Relaxed structures from a DFT study of an interstitial O2 molecule in amorphous In-Ga-Zn oxide (In:Ga:Zn = 5:1:6)

They can include metastable forms and reference structures, such as a clean host or a free molecule. Learned potentials proposed many of the starting structures, and made any amorphous part.

A periodic cell (Ga6In30O92Zn36, net moment 2 μB), relaxed in r2SCAN:
164
Lattice="12.6607 0 0 0 12.6607 0 0 0 12.6607" pbc="T T T"
O 7.527 0.533 0.147
Zn 0.465 7.07 0.056
Zn 2.559 2.233 0.157
O 10.086 3.907 0.159
O 2.2 11.956 0.24
O 5.649 7.041 0.355
O 11.239 7.973 0.513
Zn 5.915 2.011 0.573
O 6.994 3.64 0.598
O 2.795 4.204 0.591
In 3.733 6.094 0.646
In 2.604 9.886 0.685
In 6.224 11.493 0.812
O 6.917 9.514 0.868
In 6.845 5.612 1.322
In 11.693 0.133 1.355
O 3.27 7.943 1.482
O 11.908 2.318 1.586
O 8.625 6.897 1.55
O 4.465 10.501 1.589
O 11.735 10.571 1.595
Zn 5.167 8.601 1.671
Zn 9.701 10.631 1.669
Ga 10.309 3.263 1.891
Zn 8.194 0.801 2.013
O 2.355 1.796 2.046
O 0.669 6.694 1.987
Zn 2.412 12.504 2.174
O 4.791 5.177 2.293
O 9.889 12.515 2.349
Zn 7.722 8.432 2.375
O 5.462 2.38 2.462
Zn 11.664 7.807 2.456
O 8.859 2.47 2.62
Zn 0.097 5.023 2.626
In 3.549 3.469 2.66
O 2.044 10.115 2.659
O 6.578 12.476 2.691
O 0.455 12.591 2.861
O 10.906 4.64 2.99
Zn 7.203 3.276 3.172
O 5.996 7.766 3.217
O 8.652 9.935 3.166
O 7.586 5.175 3.278
Zn 9.452 5.946 3.256
In 2.136 7.886 3.254
In 0.531 2.028 3.367
In 0.194 10.521 3.441
O 1.482 3.948 3.484
Zn 4.105 10.491 3.582
O 3.545 12.363 3.832
Zn 4.847 6.282 3.895
In 5.195 1.017 4.042
O 10.475 7.467 3.99
O 0.244 8.428 3.994
Zn 7.424 11.269 4.032
O 2.912 6.178 4.231
O 11.262 2.029 4.401
In 10.384 0.143 4.461
O 11.074 10.764 4.549
O 3.664 8.814 4.558
O 3.927 2.73 4.752
O 5.812 10.531 4.783
O 8.396 0.074 4.881
O 6.882 2.608 5.015
Ga 1.802 5.012 5.042
Zn 5.865 8.607 5.008
In 9.555 9.185 5.003
Zn 10.561 3.735 5.08
Zn 7.636 6.032 5.097
O 1.077 1.289 5.257
O 7.807 7.972 5.334
Zn 2.304 12.427 5.334
O 12.634 5.157 5.434
O 9.33 5.162 5.512
O 1.264 10.764 5.457
O 5.705 5.642 5.618
In 12.053 7.159 5.606
Zn 5.368 3.691 5.657
Ga 7.568 1.228 6.024
O 5.836 0.426 6.097
In 2.505 9.161 6.231
Zn 2.368 2.307 6.286
O 1.307 7.542 6.514
In 12.107 10.701 6.489
Zn 12.203 1.442 6.553
O 2.253 4.204 6.62
O 11.149 8.812 6.575
O 8.64 10.365 6.61
Zn 5.483 11.196 6.565
O 11.037 12.504 6.597
O 3.098 0.615 6.994
O 11.017 3.025 6.956
O 5.604 8.267 7.079
Zn 7.58 8.836 7.202
O 3.637 10.566 7.25
Ga 5.393 6.451 7.291
Zn 9.455 5.47 7.418
Zn 4.852 1.335 7.532
O 5.33 3.254 7.607
In 0.03 4.212 7.552
O 8.406 1.142 7.655
O 11.321 6.055 7.761
O 0.837 2.248 7.881
In 9.264 11.865 7.921
O 8.747 7.509 8.095
Zn 3.453 4.218 8.199
O 3.864 6.065 8.196
Zn 1.603 6.912 8.302
O 6.219 10.696 8.319
O 0.531 11.019 8.325
O 6.618 5.687 8.445
O 8.657 4.025 8.479
In 2.556 11.973 8.54
Ga 6.83 3.834 8.636
In 10.747 8.127 8.592
In 9.995 2.4 8.744
In 4.621 9.449 8.882
O 2.813 8.309 8.968
O 1.14 5.209 9.11
O 10.393 10.172 9.149
O 10.701 0.247 9.319
O 4.788 0.628 9.327
O 0.05 7.902 9.433
Ga 11.765 11.435 9.486
Zn 1.527 2.146 9.632
O 11.494 3.647 9.776
In 7.723 6.873 9.806
O 3.188 3.327 9.87
In 6.328 12.077 9.888
In 11.89 5.763 9.994
Zn 3.98 6.923 9.981
O 8.323 11.767 9.983
O 5.634 8.034 10.144
O 3.161 10.636 10.13
O 2 0.384 10.237
O 6.618 2.945 10.224
In 1.395 9.342 10.172
Zn 4.77 2.293 10.449
O 10.224 6.895 10.352
Zn 9.089 10.055 10.724
O 9.448 2.139 10.828
O 5.379 5.228 10.755
O 12.596 10.821 11
In 1.925 4.586 11.186
O 8.234 8.448 11.186
O 2.876 6.424 11.423
Zn 3.634 12.296 11.426
In 9.41 0.196 11.482
O 8.001 5.703 11.541
O 1.06 2.619 11.552
In 8.226 3.624 11.6
O 5.397 11.358 11.576
Zn 0.763 12.54 11.626
O 5.057 4.57 11.73
In 11.623 2.901 11.781
O 0.071 5.389 11.88
Zn 6.4 8.533 11.901
O 11.609 0.667 12.022
O 4.312 1.502 12.205
O 1.173 8.851 12.244
In 9.528 7.055 12.319
O 9.791 10.935 12.348
Zn 11.858 9.756 12.502

A periodic cell (Ga6In30O92Zn36, net moment 2 μB), relaxed in HSE06:
164
Lattice="12.6607 0 0 0 12.6607 0 0 0 12.6607" pbc="T T T"
O 10.107 3.839 0.149
Zn 0.447 7.096 0.054
O 7.535 0.509 0.158
Zn 2.563 2.26 0.164
O 2.207 11.953 0.233
O 5.654 7.005 0.374
O 11.222 7.994 0.513
Zn 5.924 2.027 0.578
O 7.007 3.663 0.593
O 2.781 4.218 0.618
In 3.727 6.088 0.671
In 2.604 9.894 0.694
In 6.22 11.478 0.813
O 6.894 9.501 0.867
In 11.691 0.144 1.369
In 6.836 5.6 1.368
O 8.619 6.88 1.534
O 3.265 7.94 1.478
O 11.919 2.298 1.623
O 4.462 10.488 1.584
O 11.744 10.592 1.589
Zn 5.163 8.585 1.68
Zn 9.716 10.64 1.673
Ga 10.323 3.244 1.892
Zn 8.196 0.788 2.019
O 0.658 6.701 1.982
O 2.357 1.806 2.054
Zn 2.41 12.517 2.168
O 4.777 5.168 2.315
Zn 11.664 7.808 2.448
Zn 7.723 8.421 2.364
O 9.899 12.514 2.36
O 5.473 2.378 2.47
O 8.867 2.461 2.613
Zn 0.118 5.006 2.586
O 2.031 10.115 2.65
In 3.552 3.457 2.673
O 6.565 12.466 2.682
O 0.461 12.594 2.858
O 10.922 4.633 2.966
Zn 7.227 3.265 3.197
O 5.996 7.752 3.225
In 2.13 7.895 3.237
O 8.657 9.923 3.161
O 7.601 5.17 3.288
Zn 9.474 5.931 3.269
In 0.53 2.021 3.382
In 0.195 10.536 3.433
O 1.472 3.94 3.5
Zn 4.113 10.497 3.576
O 3.55 12.367 3.83
Zn 4.817 6.285 3.913
In 5.19 1.02 4.037
O 10.486 7.473 3.989
O 0.252 8.445 3.976
Zn 7.419 11.263 4.021
O 2.88 6.196 4.231
O 11.258 2.006 4.425
In 10.376 0.13 4.472
O 3.65 8.817 4.534
O 11.079 10.762 4.543
O 3.939 2.726 4.74
O 5.814 10.523 4.786
O 8.393 0.069 4.868
O 6.892 2.603 5.032
Ga 1.797 5.011 5.044
Zn 5.891 8.607 5.007
In 9.562 9.185 4.997
Zn 10.539 3.708 5.095
Zn 7.628 6.027 5.1
O 1.073 1.291 5.26
O 7.831 7.969 5.33
Zn 2.305 12.437 5.33
O 1.25 10.776 5.446
O 9.332 5.157 5.502
O 12.648 5.197 5.472
O 5.7 5.642 5.624
In 12.082 7.194 5.574
Zn 5.371 3.68 5.671
Ga 7.562 1.209 6.02
O 5.826 0.425 6.085
In 2.495 9.182 6.185
Zn 2.343 2.302 6.31
O 1.3 7.591 6.518
In 12.102 10.696 6.479
Zn 12.191 1.446 6.555
O 2.267 4.201 6.609
O 11.157 8.807 6.566
O 8.659 10.361 6.613
Zn 5.465 11.194 6.561
O 11.038 12.489 6.591
O 3.089 0.609 7.011
O 11.019 3.031 6.973
O 5.625 8.263 7.072
Zn 7.607 8.819 7.194
O 3.614 10.55 7.239
Ga 5.402 6.452 7.298
Zn 9.471 5.451 7.411
Zn 4.852 1.327 7.537
O 8.418 1.117 7.636
O 5.329 3.251 7.617
In 0.025 4.228 7.55
O 11.315 6.039 7.806
O 0.828 2.275 7.882
In 9.27 11.859 7.923
O 8.764 7.509 8.112
Zn 3.437 4.246 8.207
O 3.879 6.078 8.198
Zn 1.561 6.954 8.312
O 6.182 10.696 8.322
O 0.516 11.041 8.304
O 8.645 3.995 8.432
O 6.626 5.691 8.451
In 2.532 11.959 8.532
Ga 6.828 3.838 8.638
In 10.765 8.123 8.59
In 9.977 2.394 8.742
In 4.605 9.438 8.865
O 2.813 8.309 9.005
O 1.122 5.22 9.105
O 10.393 10.165 9.141
O 10.693 0.236 9.312
O 4.823 0.636 9.334
O 0.062 7.939 9.416
Ga 11.757 11.426 9.473
Zn 1.542 2.161 9.63
O 11.462 3.639 9.792
In 7.724 6.884 9.796
O 3.183 3.349 9.88
In 6.315 12.045 9.894
In 11.871 5.745 9.997
Zn 3.966 6.938 9.981
O 8.309 11.76 9.978
O 5.63 8.042 10.137
O 3.157 10.649 10.103
O 1.994 0.39 10.219
O 6.621 2.977 10.235
In 1.402 9.353 10.181
Zn 4.773 2.295 10.439
O 10.28 6.954 10.378
Zn 9.089 10.051 10.716
O 9.417 2.115 10.814
O 5.418 5.224 10.803
O 12.597 10.822 10.983
In 1.913 4.6 11.194
O 8.227 8.443 11.183
O 2.913 6.391 11.441
Zn 3.632 12.32 11.418
In 9.386 0.185 11.478
O 8.068 5.691 11.479
O 1.051 2.639 11.553
In 8.239 3.623 11.606
O 5.388 11.383 11.59
Zn 0.768 12.531 11.615
O 5.059 4.562 11.726
In 11.614 2.857 11.754
O 0.081 5.424 11.863
Zn 6.395 8.493 11.906
O 11.608 0.661 12.038
O 4.313 1.53 12.206
O 1.19 8.869 12.24
In 9.518 7.073 12.31
O 9.788 10.939 12.338
Zn 11.854 9.773 12.498

A periodic cell (Ga6In30O92Zn36, charge -1, net moment 1 μB), relaxed in r2SCAN:
164
Lattice="12.6607 0 0 0 12.6607 0 0 0 12.6607" pbc="T T T"
Zn 0.464 7.138 0.004
O 7.775 0.258 0.164
O 10.097 3.899 0.174
Zn 2.392 2.351 0.286
O 5.64 7.047 0.341
O 2.183 11.977 0.297
O 11.235 7.936 0.528
In 3.726 6.062 0.581
Zn 5.546 2.395 0.683
O 7.049 3.548 0.741
In 2.591 9.883 0.674
O 2.366 4.361 0.77
In 6.233 11.511 0.834
O 6.876 9.519 0.863
In 6.844 5.592 1.254
In 11.739 0.151 1.416
O 3.27 7.925 1.447
O 11.978 2.345 1.648
O 8.601 6.891 1.574
O 4.444 10.516 1.61
O 11.766 10.594 1.584
Zn 5.142 8.602 1.656
Zn 9.725 10.631 1.654
Ga 10.371 3.315 1.92
O 0.701 6.693 1.92
Zn 8.221 0.845 1.966
Zn 0.833 4.819 1.99
O 2.39 1.847 2.153
O 4.768 5.125 2.214
Zn 2.411 12.529 2.228
Zn 7.7 8.443 2.356
O 9.916 12.509 2.365
Zn 11.673 7.597 2.485
O 5.412 2.454 2.617
O 8.933 2.463 2.656
O 2.032 10.052 2.666
O 6.568 12.54 2.69
O 0.482 12.574 2.926
In 3.526 3.531 2.953
O 10.919 4.696 2.989
Zn 7.283 3.282 3.233
Zn 9.408 5.904 3.229
In 2.148 7.836 3.241
O 5.976 7.786 3.22
O 8.639 9.943 3.152
O 7.495 5.211 3.293
In 0.176 10.447 3.441
In 0.545 2.028 3.464
O 1.475 3.949 3.63
Zn 4.044 10.452 3.6
Zn 4.925 6.238 3.843
O 3.52 12.339 3.893
O 10.417 7.446 4.012
O 0.23 8.337 3.995
Zn 7.41 11.287 4.017
In 5.186 0.977 4.083
O 2.966 6.04 4.088
In 10.36 0.133 4.467
O 11.311 1.999 4.523
O 3.621 8.768 4.6
O 11.062 10.75 4.556
O 5.792 10.541 4.765
O 8.37 0.109 4.859
O 3.963 2.684 4.923
Zn 10.78 3.883 4.894
Zn 5.829 8.609 5.017
In 9.509 9.174 5.013
O 6.95 2.655 5.09
Zn 7.666 6.071 5.14
Ga 1.717 5.23 5.177
O 1.097 1.233 5.323
O 7.754 7.999 5.412
Zn 2.307 12.352 5.443
O 12.501 5.007 5.527
O 9.329 5.127 5.463
O 1.244 10.665 5.48
In 11.948 7.057 5.601
Zn 5.439 3.683 5.741
O 5.708 5.638 5.667
O 5.838 0.449 6.134
Ga 7.584 1.233 6.056
O 1.402 7.086 6.236
Zn 2.35 2.332 6.3
In 2.444 9.044 6.285
Zn 12.13 1.479 6.521
O 8.607 10.437 6.535
In 12.075 10.707 6.489
Zn 5.421 11.22 6.543
O 11.171 8.783 6.563
O 10.999 12.508 6.615
O 2.244 4.24 6.665
O 10.883 3.095 7.03
O 3.068 0.654 7.077
O 5.49 8.257 7.073
O 3.618 10.64 7.163
Zn 9.638 4.937 7.32
Ga 5.421 6.449 7.338
Zn 7.43 9.05 7.285
Zn 4.835 1.326 7.586
In 12.652 4.164 7.613
O 8.392 1.108 7.698
O 5.326 3.257 7.702
O 11.21 6.062 7.756
O 0.757 2.216 7.908
In 9.246 11.836 7.935
Zn 1.897 6.684 8.125
Zn 3.505 4.18 8.195
O 3.882 6.079 8.302
O 8.571 7.908 8.3
O 6.168 10.636 8.3
O 0.512 11.053 8.308
O 2.507 8.492 8.392
In 10.629 8.113 8.544
O 8.609 3.964 8.622
O 6.594 5.684 8.554
In 2.57 11.929 8.573
In 9.966 2.318 8.821
Ga 6.776 3.824 8.806
In 4.494 9.365 8.797
O 1.093 5.241 9.096
O 10.384 10.201 9.091
O 10.678 0.239 9.37
O 4.767 0.622 9.385
O 12.501 7.917 9.541
Ga 11.758 11.429 9.476
Zn 1.521 2.089 9.639
O 11.477 3.663 9.766
O 3.122 3.306 9.855
In 7.86 6.773 9.852
In 6.287 12.013 9.895
In 11.854 5.819 9.972
O 8.29 11.689 9.984
In 1.313 9.276 10.066
O 3.104 10.479 10.094
Zn 4.316 6.672 10.193
O 5.545 8.136 10.16
O 2.022 0.342 10.289
O 6.647 2.782 10.312
O 10.067 6.751 10.331
Zn 4.735 2.334 10.51
Zn 9.06 9.957 10.669
O 5.244 4.989 10.784
O 9.487 2.082 10.914
O 12.593 10.809 10.972
In 1.857 4.622 11.116
O 8.228 8.378 11.27
O 2.824 6.454 11.357
In 9.459 0.075 11.494
O 1.019 2.65 11.549
Zn 3.599 12.423 11.514
O 5.311 11.503 11.633
In 11.568 2.867 11.746
In 8.202 3.526 11.682
O 7.94 5.619 11.665
Zn 0.75 12.474 11.656
O 4.831 4.473 11.931
O 0.032 5.441 11.858
Zn 6.388 8.52 11.893
O 11.626 0.642 12.072
O 1.183 8.879 12.181
O 4.151 1.648 12.291
O 9.892 10.763 12.29
In 9.538 6.995 12.365
Zn 11.785 9.757 12.479

A periodic cell (Ga6In30O92Zn36, charge -1, net moment 1 μB), relaxed in HSE06:
164
Lattice="12.6607 0 0 0 12.6607 0 0 0 12.6607" pbc="T T T"
O 7.805 0.182 0.184
O 10.107 3.782 0.182
Zn 2.397 2.368 0.292
O 2.198 11.969 0.285
O 5.661 6.986 0.368
O 11.226 7.949 0.511
In 3.735 6.043 0.578
Zn 5.55 2.414 0.721
O 7.036 3.591 0.716
In 2.603 9.883 0.671
O 2.368 4.366 0.753
O 6.861 9.476 0.842
In 6.241 11.468 0.827
In 6.825 5.572 1.344
In 11.732 0.143 1.436
O 3.274 7.913 1.43
O 8.588 6.868 1.565
Zn 5.145 8.574 1.65
O 4.449 10.491 1.604
O 11.77 10.6 1.585
O 11.973 2.293 1.696
Zn 9.731 10.634 1.652
Ga 10.371 3.269 1.936
O 0.706 6.703 1.905
Zn 8.216 0.81 1.975
Zn 0.902 4.843 2.012
O 2.403 1.854 2.165
Zn 2.411 12.533 2.216
O 4.725 5.103 2.253
Zn 11.675 7.623 2.438
Zn 7.69 8.429 2.355
O 9.924 12.497 2.39
O 8.912 2.437 2.649
O 2.027 10.051 2.644
O 5.451 2.441 2.661
O 6.547 12.513 2.681
O 0.497 12.569 2.917
In 3.541 3.491 2.992
O 10.89 4.66 2.992
O 8.636 9.934 3.145
O 5.962 7.768 3.229
In 2.149 7.862 3.216
Zn 7.32 3.268 3.327
O 7.5 5.202 3.325
Zn 9.415 5.894 3.251
In 0.186 10.465 3.435
In 0.546 2.017 3.476
O 1.489 3.937 3.646
Zn 4.054 10.449 3.595
Zn 4.874 6.245 3.874
O 0.233 8.361 3.942
O 3.518 12.332 3.891
O 10.428 7.466 3.977
Zn 7.411 11.286 4.011
In 5.173 0.946 4.082
O 2.914 6.085 4.103
In 10.35 0.126 4.485
O 11.311 1.98 4.544
O 11.07 10.752 4.549
O 3.608 8.775 4.593
O 5.796 10.545 4.771
O 8.362 0.117 4.863
O 3.989 2.673 4.935
Zn 10.779 3.882 4.891
Zn 5.846 8.617 5.019
In 9.518 9.178 4.999
O 7.025 2.73 5.196
Ga 1.705 5.248 5.193
Zn 7.646 6.066 5.17
O 1.098 1.221 5.321
O 7.777 8.005 5.388
O 12.487 5.056 5.513
O 9.341 5.157 5.454
In 11.979 7.105 5.503
O 1.24 10.653 5.475
Zn 2.313 12.343 5.454
O 5.685 5.658 5.685
Zn 5.446 3.685 5.788
O 5.833 0.482 6.12
Ga 7.588 1.238 6.072
Zn 2.339 2.33 6.299
O 1.359 7.135 6.255
In 2.459 9.047 6.285
Zn 12.122 1.47 6.531
O 11.193 8.768 6.532
O 8.636 10.418 6.547
In 12.078 10.699 6.473
Zn 5.426 11.24 6.543
O 11.001 12.486 6.614
O 2.211 4.232 6.652
O 10.876 3.095 7.045
O 3.068 0.67 7.094
O 5.531 8.275 7.077
O 3.607 10.672 7.135
Zn 9.648 4.914 7.3
Zn 7.482 8.991 7.267
Ga 5.392 6.471 7.362
Zn 4.833 1.353 7.606
In 12.648 4.172 7.583
O 8.408 1.081 7.701
O 5.293 3.293 7.739
O 11.217 5.991 7.834
O 0.736 2.232 7.905
In 9.251 11.819 7.942
Zn 3.421 4.265 8.227
Zn 1.619 6.84 8.221
O 8.663 7.85 8.25
O 3.846 6.131 8.292
O 6.154 10.669 8.3
O 0.503 11.074 8.284
O 2.543 8.54 8.377
In 10.72 8.091 8.516
O 8.588 3.972 8.609
O 6.605 5.728 8.553
In 2.548 11.942 8.557
In 9.926 2.315 8.826
Ga 6.749 3.871 8.822
In 4.493 9.408 8.778
O 1.074 5.198 9.099
O 10.411 10.158 9.086
O 10.666 0.212 9.366
O 4.809 0.654 9.405
O 0.018 7.866 9.367
Ga 11.755 11.417 9.457
Zn 1.515 2.111 9.637
O 11.425 3.613 9.806
In 8.01 6.701 9.793
O 3.101 3.329 9.873
In 6.285 12.005 9.903
In 11.817 5.732 9.98
O 8.284 11.656 9.976
In 1.344 9.314 10.063
O 3.098 10.531 10.067
Zn 4.228 6.712 10.164
O 5.396 8.213 10.209
O 2.013 0.359 10.271
O 6.643 2.84 10.328
O 10.195 6.903 10.358
Zn 4.734 2.367 10.519
Zn 9.06 9.919 10.646
O 5.236 5.055 10.777
O 9.44 2.026 10.9
O 12.599 10.796 10.945
In 1.832 4.621 11.132
O 8.192 8.338 11.21
O 2.791 6.441 11.392
In 9.447 0.033 11.483
Zn 3.605 12.458 11.499
O 0.997 2.648 11.566
O 8.096 5.59 11.57
O 5.318 11.545 11.644
Zn 0.762 12.457 11.643
In 11.55 2.784 11.74
In 8.214 3.51 11.688
O 0.023 5.461 11.843
O 4.829 4.505 11.88
Zn 6.368 8.45 11.867
O 11.622 0.601 12.089
O 1.203 8.896 12.161
O 4.16 1.68 12.308
O 9.892 10.728 12.272
In 9.517 7.041 12.364
Zn 11.783 9.771 12.475
Zn 0.487 7.145 12.645

A periodic cell (Ga6In30O90Zn36), relaxed in r2SCAN:
162
Lattice="12.6607 0 0 0 12.6607 0 0 0 12.6607" pbc="T T T"
Zn 0.456 7.211 0.016
O 7.73 0.28 0.151
O 10.09 3.858 0.153
Zn 2.336 2.379 0.329
O 5.659 6.985 0.329
O 2.167 11.982 0.282
O 11.249 7.989 0.486
In 2.618 9.882 0.623
Zn 5.524 2.357 0.75
O 6.933 3.609 0.683
In 3.749 6.029 0.654
O 6.864 9.491 0.821
In 6.227 11.491 0.825
O 2.378 4.364 0.883
In 6.868 5.611 1.317
In 11.702 0.161 1.408
O 3.276 7.899 1.429
O 11.968 2.328 1.644
O 8.624 6.925 1.577
Zn 5.147 8.585 1.627
O 4.444 10.495 1.603
O 11.72 10.609 1.573
Zn 9.678 10.671 1.67
Ga 10.369 3.311 1.907
O 0.67 6.723 1.914
Zn 8.184 0.866 1.951
Zn 0.766 4.846 2.04
O 2.388 1.829 2.176
Zn 2.375 12.508 2.219
O 4.802 5.111 2.253
Zn 7.695 8.463 2.356
O 9.88 12.542 2.368
Zn 11.661 7.667 2.463
O 8.898 2.494 2.613
O 2.002 10.046 2.604
O 5.431 2.462 2.671
O 6.54 12.545 2.673
O 10.966 4.705 2.936
O 0.454 12.573 2.909
In 3.492 3.548 2.954
Zn 9.456 5.919 3.221
In 2.131 7.849 3.212
O 5.972 7.78 3.203
O 8.601 9.977 3.152
Zn 7.285 3.291 3.3
O 7.55 5.215 3.297
In 0.161 10.465 3.426
In 0.531 2.014 3.47
O 1.438 3.941 3.648
Zn 4.032 10.443 3.579
Zn 4.89 6.27 3.86
O 3.479 12.315 3.888
O 10.411 7.501 3.974
O 0.225 8.369 3.981
Zn 7.386 11.322 4.019
In 5.128 0.948 4.068
O 2.941 6.034 4.058
In 10.333 0.154 4.468
O 11.291 2.019 4.529
O 11.042 10.777 4.547
O 3.609 8.761 4.567
O 5.77 10.563 4.754
O 8.345 0.131 4.881
O 3.943 2.686 4.918
Zn 10.789 3.908 4.865
Zn 5.838 8.637 4.993
In 9.496 9.21 5.006
Zn 7.682 6.105 5.11
O 7.03 2.768 5.176
Ga 1.679 5.25 5.161
O 1.061 1.199 5.328
O 9.38 5.206 5.413
O 7.748 8.029 5.379
O 12.456 5.038 5.496
O 1.213 10.669 5.468
Zn 2.298 12.338 5.461
In 11.933 7.089 5.555
Zn 5.421 3.684 5.716
O 5.736 5.646 5.661
O 5.817 0.489 6.109
Ga 7.567 1.276 6.068
O 1.378 7.087 6.203
In 2.425 9.053 6.245
Zn 2.316 2.328 6.261
Zn 12.087 1.49 6.528
O 11.16 8.797 6.542
In 12.052 10.73 6.485
Zn 5.405 11.243 6.533
O 2.164 4.222 6.63
O 8.598 10.43 6.574
O 10.96 12.521 6.624
O 10.821 3.134 7.036
O 5.495 8.269 7.05
O 3.051 0.69 7.088
O 3.588 10.674 7.109
Zn 9.637 4.992 7.272
Ga 5.36 6.469 7.284
Zn 7.444 9.009 7.286
Zn 4.823 1.354 7.58
In 12.624 4.189 7.58
O 8.358 1.154 7.724
O 5.296 3.299 7.676
O 11.228 6.042 7.777
O 0.682 2.228 7.905
In 9.215 11.867 7.941
Zn 3.42 4.19 8.141
Zn 1.813 6.735 8.123
O 3.802 6.084 8.189
O 8.605 7.744 8.172
O 2.495 8.523 8.334
O 6.136 10.624 8.279
O 0.472 11.056 8.329
In 10.654 8.113 8.516
In 2.541 11.944 8.547
O 8.519 4.122 8.602
In 9.893 2.39 8.807
Ga 6.698 3.905 8.775
O 6.319 5.774 8.799
In 4.456 9.36 8.77
O 1.106 5.225 9.082
O 10.352 10.174 9.109
O 10.634 0.231 9.393
O 4.819 0.68 9.387
O 12.572 7.898 9.427
Ga 11.711 11.418 9.498
Zn 1.475 2.068 9.61
O 3.095 3.255 9.773
O 11.419 3.684 9.796
In 7.995 6.685 9.805
In 6.224 11.95 9.897
In 11.885 5.827 9.973
Zn 4.644 6.456 10.013
In 1.307 9.32 10
O 3.097 10.523 10.038
O 8.239 11.686 9.969
O 5.447 8.178 10.181
O 1.99 0.344 10.286
O 6.442 3.165 10.411
O 10.142 6.828 10.351
Zn 4.682 2.352 10.495
Zn 9.005 9.968 10.652
O 9.352 2.095 10.848
O 12.561 10.773 10.997
In 1.885 4.569 11.058
O 8.196 8.364 11.19
O 3.449 5.854 11.296
In 9.399 0.096 11.462
Zn 3.563 12.487 11.517
O 1.003 2.655 11.554
In 11.544 2.827 11.727
In 8.169 3.568 11.701
O 7.992 5.65 11.652
O 5.25 11.55 11.656
Zn 0.723 12.459 11.654
O 0.169 5.523 11.821
Zn 6.365 8.469 11.856
O 1.4 8.768 12.046
O 11.58 0.636 12.05
O 4.119 1.748 12.295
O 9.81 10.784 12.291
In 9.516 7.068 12.361
Zn 11.638 9.817 12.453

A periodic cell (Ga6In30O92Zn36, charge -2), relaxed in r2SCAN:
164
Lattice="12.6607 0 0 0 12.6607 0 0 0 12.6607" pbc="T T T"
Zn 0.442 7.136 0.043
O 8.154 1.262 0.109
Zn 2.336 2.317 0.246
O 10.087 3.784 0.179
O 5.594 6.861 0.198
O 8.488 11.275 0.214
O 2.183 12.014 0.286
O 11.237 7.99 0.464
O 2.614 4.261 0.629
In 3.713 6.032 0.597
In 2.573 9.919 0.617
Zn 5.584 2.174 0.652
O 6.84 3.671 0.723
In 6.334 11.409 0.78
O 6.677 9.314 0.877
In 6.82 5.645 1.306
In 11.721 0.171 1.373
O 3.238 7.912 1.402
O 11.591 10.618 1.493
O 8.598 6.912 1.555
O 4.398 10.56 1.623
O 11.98 2.314 1.665
Zn 5.042 8.602 1.694
Zn 9.597 10.761 1.732
Ga 10.368 3.225 1.928
O 0.644 6.68 1.941
Zn 8.237 0.873 2.116
O 2.321 1.828 2.13
Zn 2.393 12.514 2.212
O 4.747 5.161 2.287
Zn 11.616 7.785 2.401
Zn 7.67 8.437 2.364
O 9.944 12.617 2.429
Zn 0.172 4.964 2.54
O 5.33 2.415 2.56
O 1.913 10.038 2.582
O 6.62 12.528 2.61
O 8.881 2.569 2.723
In 3.434 3.559 2.796
O 10.943 4.693 2.915
O 0.449 12.548 2.895
Zn 7.14 3.305 3.116
Zn 9.423 5.909 3.208
O 5.928 7.752 3.214
In 2.092 7.874 3.197
O 8.552 9.948 3.186
O 7.525 5.212 3.279
In 0.536 2.007 3.462
In 0.099 10.49 3.457
O 1.43 3.968 3.616
Zn 4.031 10.482 3.587
Zn 4.829 6.268 3.89
O 10.383 7.484 3.896
O 0.175 8.378 3.939
O 3.468 12.345 3.904
Zn 7.38 11.323 4.042
In 5.115 1.006 4.062
O 2.897 6.105 4.091
O 11.281 2.068 4.433
In 10.38 0.184 4.513
O 3.566 8.811 4.554
O 11.008 10.771 4.582
O 5.759 10.563 4.745
O 8.359 0.149 4.837
O 3.887 2.725 4.84
O 6.87 2.667 5.006
Zn 10.669 3.822 5.041
Zn 5.821 8.64 4.982
In 9.489 9.2 4.989
Zn 7.629 6.083 5.059
Ga 1.691 5.26 5.18
O 1.058 1.203 5.327
O 7.737 7.999 5.347
O 9.357 5.229 5.432
O 12.459 5.041 5.451
In 11.918 7.065 5.498
O 1.127 10.676 5.496
Zn 2.273 12.316 5.484
Zn 5.363 3.683 5.68
O 5.716 5.635 5.667
Ga 7.539 1.28 6.003
O 5.804 0.471 6.088
Zn 2.337 2.342 6.231
O 1.351 7.125 6.206
In 2.378 9.09 6.245
O 11.095 8.698 6.437
O 8.516 10.435 6.539
Zn 5.423 11.239 6.538
Zn 12.174 1.44 6.615
O 2.183 4.237 6.627
In 11.967 10.692 6.64
O 10.973 12.572 6.574
O 10.922 3.038 6.95
O 5.527 8.267 7.035
O 3.063 0.704 7.083
O 3.582 10.688 7.074
Zn 7.479 8.946 7.234
Zn 9.434 5.489 7.328
Ga 5.37 6.471 7.292
O 8.351 1.182 7.645
Zn 4.84 1.34 7.58
O 5.295 3.303 7.645
In 12.582 4.207 7.618
O 11.242 6.091 7.751
O 0.765 2.278 7.913
In 9.237 11.89 7.919
Zn 3.423 4.196 8.14
Zn 1.826 6.746 8.104
O 8.621 7.526 8.058
O 3.797 6.093 8.153
O 2.534 8.522 8.329
O 6.134 10.654 8.286
O 8.48 4.16 8.391
O 10.648 10.298 8.45
O 0.547 11.075 8.353
In 10.642 8.184 8.494
In 2.497 11.939 8.534
In 9.855 2.492 8.666
Ga 6.7 3.919 8.758
O 6.289 5.775 8.818
In 4.489 9.389 8.752
O 1.11 5.263 9.076
O 10.681 0.237 9.336
O 4.91 0.725 9.386
O 12.561 7.979 9.424
Zn 1.589 2.119 9.591
O 11.42 3.809 9.668
Ga 11.632 11.313 9.686
O 3.168 3.364 9.834
In 11.893 5.927 9.941
In 7.916 6.742 9.854
In 6.259 11.976 9.933
Zn 4.537 6.49 10.001
In 1.368 9.345 9.987
O 3.168 10.524 10.025
O 8.261 11.691 9.956
O 5.516 8.134 10.095
O 2.153 0.421 10.261
O 10.126 6.942 10.302
O 6.478 3.188 10.396
Zn 4.724 2.348 10.521
O 9.461 2.192 10.689
O 0.278 10.902 10.958
In 1.881 4.603 11.115
O 3.18 6.201 11.236
O 10.498 10.725 11.2
In 9.542 0.127 11.325
O 8.114 8.344 11.272
Zn 8.693 10.115 11.271
O 0.96 2.65 11.481
Zn 3.639 12.406 11.513
In 11.507 2.899 11.591
O 8.091 5.58 11.606
O 5.272 11.324 11.626
Zn 0.81 12.642 11.594
In 8.155 3.438 11.794
O 0.082 5.494 11.802
Zn 6.23 8.43 11.857
O 11.608 0.696 12.033
O 1.256 8.792 12.11
O 4.062 1.645 12.228
In 9.528 7.034 12.344
O 6.783 0.791 12.424
Zn 11.859 9.825 12.36
